Relaxed structures: P4/nmm PrSF(001) on Pbcn Rh2S3(100)

5 cells of PrSF(001) on 2 of Rh2S3(100), with [2-10] along [011]; the film is strained by −2.2% and −4.6% in the plane and +3.8% along its normal. The learned potential PET-MAD placed the film on the substrate, for up to three pairs of terminations. DFT then relaxed up to 6 Å on each side of the interface, with the rest of the substrate held and the rest of the film rigid, and the same atoms of each slab alone.

The interface (30 F, 30 Pr, 48 Rh and 102 S atoms), relaxed in r2SCAN+rVV10:
210
Lattice="5.9894 6.1446 0 -5.9894 6.1446 0 0 0 60.48" pbc="T T F"
S 2.353 3.712 7.309
S -2.359 6.779 7.31
S 3.631 6.779 7.31
S 2.353 9.856 7.309
Rh -1.606 2.778 7.829
Rh -4.393 5.851 7.829
Rh 1.596 5.851 7.829
Rh -1.606 8.923 7.829
S 0.33 1.489 8.547
S -0.335 4.557 8.546
S 0.33 7.633 8.547
S -0.335 10.701 8.546
Rh 1.502 3.262 9.516
Rh -1.504 6.332 9.513
Rh 4.485 6.332 9.513
Rh 1.502 9.406 9.516
S -3.622 5.468 9.937
S 2.368 5.468 9.937
S -2.371 8.537 9.938
S 3.618 8.537 9.938
S 0.655 2.417 11.542
S -0.655 5.49 11.542
S 5.334 5.49 11.542
S 0.655 8.561 11.542
Rh -1.482 3.269 11.925
Rh -4.507 6.341 11.923
Rh 1.482 6.341 11.923
Rh -1.482 9.413 11.925
S -3.283 4.608 12.834
S 2.706 4.608 12.834
S -2.706 7.681 12.834
S 3.283 7.681 12.834
Rh 1.489 2.872 13.739
Rh -1.489 5.944 13.739
Rh 4.5 5.944 13.739
Rh 1.489 9.016 13.739
S -0.654 3.727 14.121
S -5.335 6.799 14.121
S 0.654 6.799 14.121
S -0.654 9.871 14.121
S 2.341 3.727 15.789
S -2.341 6.799 15.789
S 3.648 6.799 15.789
S 2.341 9.871 15.789
Rh -1.505 2.872 16.171
Rh -4.484 5.944 16.171
Rh 1.505 5.944 16.171
Rh -1.505 9.016 16.171
S 0.288 1.536 17.076
S -0.289 4.608 17.076
S 0.289 7.681 17.076
S -0.288 10.753 17.076
Rh 1.505 3.273 17.982
Rh -1.505 6.345 17.982
Rh 4.484 6.345 17.982
Rh 1.505 9.418 17.982
S -2.341 2.418 18.364
S -3.648 5.49 18.364
S 2.341 5.49 18.364
S -2.341 8.562 18.364
S 0.654 2.418 20.032
S -0.654 5.49 20.032
S 5.335 5.49 20.032
S 0.654 8.562 20.032
Rh -1.489 3.273 20.413
Rh -4.5 6.345 20.413
Rh 1.489 6.345 20.413
Rh -1.489 9.418 20.413
S -3.283 4.608 21.319
S 2.706 4.608 21.319
S -2.706 7.681 21.319
S 3.283 7.681 21.319
Rh 1.489 2.872 22.225
Rh -1.489 5.944 22.225
Rh 4.5 5.944 22.225
Rh 1.489 9.016 22.225
S -0.654 3.727 22.607
S -5.335 6.799 22.607
S 0.654 6.799 22.607
S -0.654 9.871 22.607
S 2.341 3.727 24.274
S -2.341 6.799 24.274
S 3.648 6.799 24.274
S 2.341 9.871 24.274
Rh -1.505 2.872 24.656
Rh -4.484 5.944 24.656
Rh 1.505 5.944 24.656
Rh -1.505 9.016 24.656
S 0.288 1.536 25.562
S -0.289 4.608 25.562
S 0.289 7.681 25.562
S -0.288 10.753 25.562
Rh 1.511 3.277 26.467
Rh -1.517 6.35 26.47
Rh 4.476 6.342 26.474
Rh 1.52 9.42 26.471
S -3.65 5.487 26.845
S 2.353 5.482 26.841
S -2.35 8.56 26.819
S -2.34 2.413 26.868
S 0.62 2.397 28.468
S -0.649 5.499 28.506
S 5.32 5.47 28.525
S 0.693 8.559 28.501
Rh -1.491 9.389 28.831
Rh -1.48 3.273 28.907
Rh -4.513 6.326 28.864
Rh 1.515 6.336 28.871
S 2.662 4.528 29.836
S -3.278 4.608 29.842
S -2.736 7.667 29.76
S 3.352 7.61 29.92
Rh 1.387 2.759 30.573
Rh -1.461 5.973 30.609
Rh 4.577 5.718 30.726
Rh 1.495 8.971 30.66
S 0.661 6.825 30.992
S -0.633 9.702 30.983
S -0.658 3.824 31.113
S -5.337 6.706 31.097
S 2.182 9.477 33.117
S -2.494 7.05 33.167
S 4.476 4.885 33.344
S -0.14 2.186 33.65
S 1.052 5.81 33.672
Pr -4.949 5.882 34.225
Pr -0.192 8.34 34.219
Pr -1.377 4.636 34.279
Pr 2.228 3.426 34.451
Pr 3.403 7.159 34.473
F -3.192 5.235 35.874
F -1.918 8.958 35.907
F 0.416 10.189 35.856
F -2.025 2.861 35.994
F -0.831 6.514 35.963
F 5.243 6.472 36.022
F -4.283 7.677 35.978
F 1.57 7.796 35.979
F 0.413 4.019 36.062
F 2.856 5.257 36.061
Pr -0.17 2.188 37.6
Pr 1.008 5.89 37.592
Pr -2.56 7.1 37.61
Pr 2.206 9.588 37.611
Pr -1.355 10.795 37.621
S 2.222 3.426 38.533
S -1.372 4.654 38.533
S -4.966 5.883 38.533
S 3.419 7.112 38.533
S -0.174 8.341 38.533
S -0.174 2.196 40.608
S 1.024 5.883 40.608
S -2.57 7.112 40.608
S 2.221 9.569 40.608
S -1.372 10.798 40.608
Pr 2.221 3.425 41.534
Pr -1.373 4.654 41.534
Pr -4.966 5.883 41.534
Pr 3.419 7.111 41.534
Pr -0.175 8.34 41.534
F -1.971 2.811 43.168
F 0.425 4.04 43.167
F -3.169 5.269 43.167
F 2.821 5.269 43.168
F -0.773 6.498 43.168
F 5.216 6.498 43.167
F -4.366 7.727 43.168
F 1.623 7.727 43.167
F -1.971 8.956 43.167
F 0.425 10.185 43.168
Pr -0.175 2.196 44.801
Pr 1.023 5.883 44.801
Pr -2.57 7.112 44.801
Pr 2.221 9.57 44.801
Pr -1.373 10.799 44.801
S 2.222 3.426 45.726
S -1.372 4.654 45.726
S -4.966 5.883 45.726
S 3.419 7.112 45.726
S -0.174 8.341 45.726
S -0.174 2.196 47.801
S 1.024 5.883 47.801
S -2.57 7.112 47.801
S 2.221 9.569 47.801
S -1.372 10.798 47.801
Pr 2.221 3.423 48.749
Pr -1.373 4.652 48.749
Pr -4.966 5.881 48.749
Pr 3.419 7.11 48.749
Pr -0.175 8.339 48.749
F -1.967 2.811 50.425
F 0.428 4.039 50.421
F -3.166 5.268 50.421
F 2.824 5.269 50.425
F -0.769 6.498 50.425
F 5.22 6.497 50.421
F -4.363 7.727 50.425
F 1.626 7.726 50.421
F -1.968 8.955 50.421
F 0.429 10.185 50.425
Pr -0.173 2.197 52.108
Pr 1.025 5.884 52.108
Pr -2.569 7.113 52.108
Pr 2.223 9.571 52.108
Pr -1.371 10.8 52.108
S 2.224 3.43 53.123
S -1.369 4.659 53.123
S -4.963 5.888 53.123
S 3.422 7.117 53.123
S -0.171 8.346 53.123

The strained slab of P4/nmm PrSF(001) alone (30 F, 30 Pr and 30 S atoms), relaxed in r2SCAN+rVV10:
90
Lattice="5.9894 6.1446 0 -5.9894 6.1446 0 0 0 33.6" pbc="T T F"
S -0.176 2.204 6.96
S 1.022 5.891 6.96
S -2.572 7.12 6.96
S 2.22 9.578 6.96
S -1.374 10.807 6.96
Pr 2.219 3.433 7.968
Pr -1.374 4.663 7.969
Pr -4.968 5.891 7.968
Pr 3.418 7.12 7.968
Pr -0.176 8.349 7.968
F -1.974 2.819 9.607
F 0.424 4.048 9.602
F -3.17 5.277 9.602
F 2.818 5.277 9.607
F -0.777 6.506 9.607
F 5.214 6.506 9.602
F -4.37 7.735 9.607
F 1.621 7.736 9.602
F -1.972 8.964 9.602
F 0.422 10.192 9.607
Pr -0.177 2.205 11.237
Pr 1.021 5.892 11.236
Pr -2.572 7.121 11.237
Pr 2.219 9.579 11.237
Pr -1.374 10.807 11.237
S 2.219 3.434 12.167
S -1.375 4.663 12.167
S -4.968 5.892 12.167
S 3.417 7.121 12.167
S -0.177 8.35 12.167
S -0.177 2.204 14.242
S 1.021 5.891 14.242
S -2.572 7.12 14.242
S 2.219 9.578 14.242
S -1.375 10.807 14.242
Pr 2.218 3.433 15.168
Pr -1.375 4.662 15.168
Pr -4.969 5.891 15.168
Pr 3.416 7.12 15.168
Pr -0.177 8.349 15.168
F -1.973 2.82 16.802
F 0.422 4.049 16.802
F -3.171 5.277 16.802
F 2.818 5.277 16.802
F -0.775 6.506 16.802
F 5.214 6.506 16.802
F -4.369 7.735 16.802
F 1.62 7.735 16.802
F -1.973 8.964 16.802
F 0.423 10.193 16.802
Pr -0.177 2.205 18.436
Pr 1.021 5.892 18.436
Pr -2.573 7.121 18.436
Pr 2.219 9.578 18.436
Pr -1.375 10.807 18.436
S 2.219 3.434 19.361
S -1.375 4.663 19.361
S -4.968 5.892 19.361
S 3.417 7.121 19.361
S -0.177 8.35 19.361
S -0.177 2.204 21.436
S 1.021 5.891 21.436
S -2.572 7.12 21.436
S 2.219 9.578 21.436
S -1.375 10.807 21.436
Pr 2.218 3.432 22.384
Pr -1.375 4.661 22.384
Pr -4.969 5.889 22.384
Pr 3.416 7.118 22.384
Pr -0.177 8.347 22.384
F -1.97 2.82 24.06
F 0.426 4.048 24.055
F -3.168 5.277 24.055
F 2.822 5.278 24.06
F -0.772 6.506 24.06
F 5.217 6.505 24.055
F -4.365 7.735 24.06
F 1.624 7.734 24.055
F -1.97 8.963 24.055
F 0.426 10.193 24.06
Pr -0.175 2.206 25.743
Pr 1.023 5.893 25.743
Pr -2.571 7.122 25.743
Pr 2.221 9.579 25.743
Pr -1.373 10.808 25.743
S 2.222 3.439 26.758
S -1.371 4.668 26.758
S -4.965 5.897 26.758
S 3.42 7.126 26.758
S -0.174 8.354 26.758
